Relaxed structures from a DFT study of Br on W's site in W (Im-3m)

They can include metastable forms and reference structures, such as a clean host or a free molecule. Learned potentials proposed many of the starting structures, and made any amorphous part.

A periodic cell (BrW215), relaxed in r2SCAN:
216
Lattice="-9.507 9.507 9.507 9.507 -9.507 9.507 9.507 9.507 -9.507" pbc="T T T"
W 7.909 7.909 -7.909
W 6.343 6.343 -6.343
W 9.507 6.339 -6.339
W 6.339 9.507 -6.339
W 9.507 9.505 -6.296
W 4.753 4.753 -4.753
W 7.924 4.755 -4.756
W 11.09 4.755 -4.756
W 4.755 7.924 -4.755
W 4.755 11.089 -4.755
W 7.92 7.92 -4.744
W 3.165 3.165 -3.165
W 6.335 3.169 -3.169
W 9.507 3.17 -3.17
W 12.679 3.169 -3.169
W 3.17 6.335 -3.17
W 6.337 6.337 -3.172
W 9.507 6.337 -3.167
W 3.17 9.507 -3.17
W 6.337 9.507 -3.167
W 3.169 12.679 -3.169
W 1.597 1.597 -1.597
W 4.762 1.587 -1.587
W 7.923 1.585 -1.585
W 11.091 1.585 -1.585
W 14.252 1.587 -1.587
W 1.588 4.763 -1.588
W 4.752 4.752 -1.583
W 7.921 4.753 -1.586
W 11.093 4.753 -1.586
W 1.585 7.923 -1.585
W 4.753 7.921 -1.586
W 7.922 7.922 -1.584
W 1.585 11.091 -1.585
W 4.753 11.093 -1.586
W 1.587 14.251 -1.587
Br 0 0.027 0
W 6.338 0 0
W 9.507 0 0
W 12.676 0 0
W 0 3.214 0
W 3.168 3.168 0
W 6.34 3.17 0
W 9.507 3.169 0
W 12.674 3.17 0
W 0 6.338 0
W 3.17 6.34 0
W 6.337 6.337 0
W 9.507 6.338 0
W 0 9.507 0
W 3.169 9.507 0
W 6.338 9.507 0
W 0 12.677 0
W 3.17 12.674 0
W 0 15.806 0
W 1.598 -1.598 1.598
W 4.763 -1.587 1.587
W 7.923 -1.585 1.585
W 11.091 -1.585 1.585
W 14.251 -1.587 1.587
W -1.597 1.597 1.597
W 1.597 1.597 1.597
W 4.762 1.587 1.587
W 7.923 1.585 1.585
W 11.091 1.585 1.585
W 14.252 1.587 1.587
W -1.588 4.763 1.588
W 1.588 4.763 1.588
W 4.752 4.752 1.583
W 7.921 4.753 1.586
W 11.093 4.753 1.586
W -1.585 7.923 1.585
W 1.585 7.923 1.585
W 4.753 7.921 1.586
W 7.922 7.922 1.584
W -1.585 11.091 1.585
W 1.585 11.091 1.585
W 4.753 11.093 1.586
W -1.587 14.251 1.587
W 1.587 14.251 1.587
W 3.164 -3.164 3.164
W 6.335 -3.17 3.17
W 9.507 -3.17 3.17
W 12.679 -3.17 3.17
W 3.168 0 3.168
W 6.34 0 3.17
W 9.507 0 3.169
W 12.674 0 3.17
W -3.165 3.165 3.165
W 0 3.168 3.168
W 3.165 3.165 3.165
W 6.335 3.169 3.169
W 9.507 3.17 3.17
W 12.679 3.169 3.169
W -3.17 6.335 3.17
W 0 6.34 3.17
W 3.17 6.335 3.17
W 6.337 6.337 3.172
W 9.507 6.337 3.167
W -3.17 9.507 3.17
W 0 9.507 3.169
W 3.17 9.507 3.17
W 6.337 9.507 3.167
W -3.169 12.679 3.169
W 0 12.674 3.17
W 3.169 12.679 3.169
W 7.92 7.92 4.744
W 4.753 -4.754 4.753
W 7.924 -4.755 4.755
W 11.09 -4.755 4.755
W 1.587 -1.587 4.763
W 4.751 -1.583 4.751
W 7.921 -1.585 4.753
W 11.093 -1.585 4.753
W -1.587 1.587 4.762
W 1.587 1.587 4.762
W 4.752 1.582 4.752
W 7.921 1.586 4.753
W 11.093 1.586 4.753
W -4.753 4.753 4.753
W -1.583 4.752 4.752
W 1.583 4.752 4.752
W 4.753 4.753 4.753
W 7.924 4.755 4.756
W 11.09 4.755 4.756
W -4.755 7.924 4.755
W -1.586 7.921 4.753
W 1.586 7.921 4.753
W 4.755 7.924 4.755
W -4.755 11.089 4.755
W -1.586 11.093 4.753
W 1.586 11.093 4.753
W 4.755 11.089 4.755
W 6.342 -6.342 6.342
W 9.507 -6.339 6.339
W 3.17 -3.17 6.335
W 6.337 -3.172 6.337
W 9.507 -3.167 6.337
W 0 0 6.338
W 3.17 0 6.34
W 6.337 0 6.337
W 9.507 0 6.338
W -3.169 3.169 6.335
W 0 3.17 6.34
W 3.169 3.169 6.335
W 6.337 3.172 6.337
W 9.507 3.167 6.337
W -6.343 6.343 6.343
W -3.172 6.337 6.337
W 0 6.337 6.337
W 3.172 6.337 6.337
W 6.343 6.343 6.343
W 9.507 6.339 6.339
W -6.339 9.507 6.339
W -3.167 9.507 6.337
W 0 9.507 6.338
W 3.167 9.507 6.337
W 6.339 9.507 6.339
W 9.507 9.505 6.296
W 7.91 -7.91 7.91
W 4.755 -4.755 7.924
W 7.919 -4.744 7.919
W 1.585 -1.585 7.923
W 4.753 -1.585 7.921
W 7.922 -1.584 7.922
W -1.585 1.585 7.923
W 1.585 1.585 7.923
W 4.753 1.586 7.921
W 7.922 1.584 7.922
W 7.92 4.744 7.92
W -4.756 4.755 7.924
W -1.586 4.753 7.921
W 1.586 4.753 7.921
W 4.756 4.755 7.924
W -7.909 7.909 7.909
W -4.744 7.92 7.92
W -1.584 7.922 7.922
W 1.584 7.922 7.922
W 4.744 7.92 7.92
W 7.909 7.909 7.909
W 6.339 -6.339 9.507
W 3.17 -3.17 9.507
W 6.337 -3.167 9.507
W 0 0 9.507
W 3.169 0 9.507
W 6.338 0 9.507
W -3.17 3.17 9.507
W 0 3.169 9.507
W 3.17 3.17 9.507
W 6.337 3.167 9.507
W -6.339 6.339 9.507
W -3.167 6.337 9.507
W 0 6.338 9.507
W 3.167 6.337 9.507
W 6.339 6.339 9.507
W -6.296 9.505 9.507
W 6.296 9.505 9.507
W 4.755 -4.755 11.09
W 1.585 -1.585 11.091
W 4.753 -1.585 11.093
W -1.585 1.585 11.091
W 1.585 1.585 11.091
W 4.753 1.586 11.093
W -4.756 4.755 11.09
W -1.586 4.753 11.093
W 1.586 4.753 11.093
W 4.756 4.755 11.09
W 3.17 -3.17 12.679
W 0 0 12.676
W 3.17 0 12.674
W -3.169 3.169 12.679
W 0 3.17 12.674
W 3.169 3.169 12.679
W 1.587 -1.587 14.251
W -1.587 1.587 14.252
W 1.587 1.587 14.252
